Relaxed surfaces of Cu2ZrTe3 (C2/m)

Miller indices refer to the conventional cell with roughly a = 20.1 Å, b = 4.0 Å, c = 7.2 Å, beta = 98.6°. A slab's termination, or an adsorbate's site, needn't be the most stable one. Unless it was free, the lattice is the bulk crystal's, which may come from another functional.

A (20-1) slab (8 Cu, 12 Te and 4 Zr atoms), relaxed in PBEsol:
24
Lattice="4.0052 0 0 2.0026 11.5002 0 0 0 25.585" pbc="T T F"
Te 2.003 7.262 7.502
Te 2.003 3.196 7.891
Zr 4.005 5.362 8.27
Te 4.005 10.577 8.384
Cu 2.003 9.217 9.312
Cu 2.003 1.342 9.672
Cu 4.005 3.009 9.702
Cu 2.003 6.641 10.01
Te 4.005 5.312 10.972
Zr 4.005 10.421 11.132
Te 4.005 1.151 11.444
Te 2.003 8.523 11.813
Te 2.003 3.711 13.772
Te 4.005 11.083 14.141
Zr 4.005 1.813 14.453
Te 4.005 6.922 14.613
Cu 2.003 5.593 15.576
Cu 4.005 9.225 15.883
Cu 2.003 10.892 15.913
Cu 2.003 3.017 16.273
Te 4.005 1.657 17.201
Zr 4.005 6.872 17.315
Te 2.003 9.038 17.694
Te 2.003 4.972 18.083

A (40-1) slab (12 Cu, 18 Te and 6 Zr atoms), relaxed in PBEsol:
36
Lattice="4.0052 0 0 2.0026 16.3373 0 0 0 28.4968" pbc="T T F"
Te 2.003 8.748 7.464
Cu 4.005 7.364 8.052
Te 2.003 12.654 8.62
Cu 2.003 10.253 9.575
Te 4.005 5.44 9.708
Te 4.005 0.221 9.808
Zr 4.005 14.508 9.793
Zr 2.003 7.397 9.987
Cu 4.005 11.783 10.212
Te 4.005 9.391 11.103
Te 2.003 2.921 11.886
Cu 2.003 15.02 11.887
Cu 4.005 1.315 12.234
Te 4.005 13.425 12.269
Te 2.003 6.911 13.003
Cu 2.003 4.521 13.936
Zr 4.005 8.881 14.121
Te 2.003 10.895 14.217
Te 2.003 16.064 14.28
Zr 2.003 1.74 14.376
Cu 4.005 6.1 14.561
Te 4.005 3.711 15.494
Te 4.005 13.534 16.228
Cu 2.003 9.306 16.262
Te 4.005 7.701 16.611
Cu 2.003 11.939 16.61
Te 2.003 1.23 17.393
Cu 4.005 15.176 18.285
Zr 4.005 3.225 18.51
Te 2.003 10.4 18.689
Zr 4.005 12.451 18.704
Te 2.003 5.182 18.788
Cu 4.005 0.369 18.922
Te 2.003 14.304 19.877
Cu 2.003 3.258 20.444
Te 4.005 1.873 21.033

A (100) slab (8 Cu, 12 Te and 4 Zr atoms), relaxed in PBEsol:
24
Lattice="4.0052 0 0 0 7.2185 0 0 0 32.9987" pbc="T T F"
Cu 0 1.01 7.849
Te 0 5.706 8.016
Te 2.003 2.471 8.195
Zr 2.003 7.098 9.423
Cu 2.003 2.415 10.786
Te 0 0.832 11.511
Te 2.003 4.897 11.513
Cu 0 3.306 12.222
Zr 0 5.799 13.59
Te 0 3.328 14.818
Te 2.003 0.096 14.938
Cu 2.003 4.806 15.517
Cu 2.003 6.629 17.482
Te 2.003 4.12 18.061
Te 0 0.888 18.18
Zr 0 5.636 19.409
Cu 0 0.91 20.777
Te 0 3.384 21.488
Te 2.003 6.538 21.486
Cu 2.003 1.802 22.213
Zr 2.003 4.337 23.576
Te 2.003 1.746 24.803
Te 0 5.729 24.982
Cu 0 3.206 25.15

A (10-1) slab (12 Cu, 18 Te and 6 Zr atoms), relaxed in PBEsol:
36
Lattice="4.0052 0 0 0 20.397 0 0 0 26.0515" pbc="T T F"
Te 0 11.548 7.457
Te 2.003 8.121 7.649
Cu 0 13.976 8.217
Cu 2.003 10.558 8.763
Zr 0 6.549 8.969
Te 2.003 4.377 9.302
Te 2.003 14.557 9.66
Cu 2.003 8.302 10.221
Zr 0 12.253 10.174
Te 2.003 0.671 11.071
Cu 0 4.767 11.071
Te 0 17.736 11.115
Te 2.003 10.645 11.357
Cu 2.003 3.207 11.603
Te 0 7.349 11.552
Zr 2.003 16.08 12.297
Cu 0 20.066 12.363
Te 0 13.859 12.737
Te 0 3.553 13.315
Cu 0 17.744 13.688
Zr 2.003 1.333 13.754
Cu 2.003 14.206 14.448
Te 0 10.064 14.499
Te 2.003 6.768 14.694
Te 0 20.074 14.936
Cu 0 12.645 14.98
Te 2.003 16.742 14.981
Cu 2.003 9.11 15.83
Zr 0 5.16 15.878
Te 2.003 2.856 16.391
Te 2.003 13.036 16.75
Zr 0 10.863 17.082
Cu 2.003 6.855 17.288
Cu 0 3.437 17.834
Te 2.003 9.292 18.402
Te 0 5.865 18.594
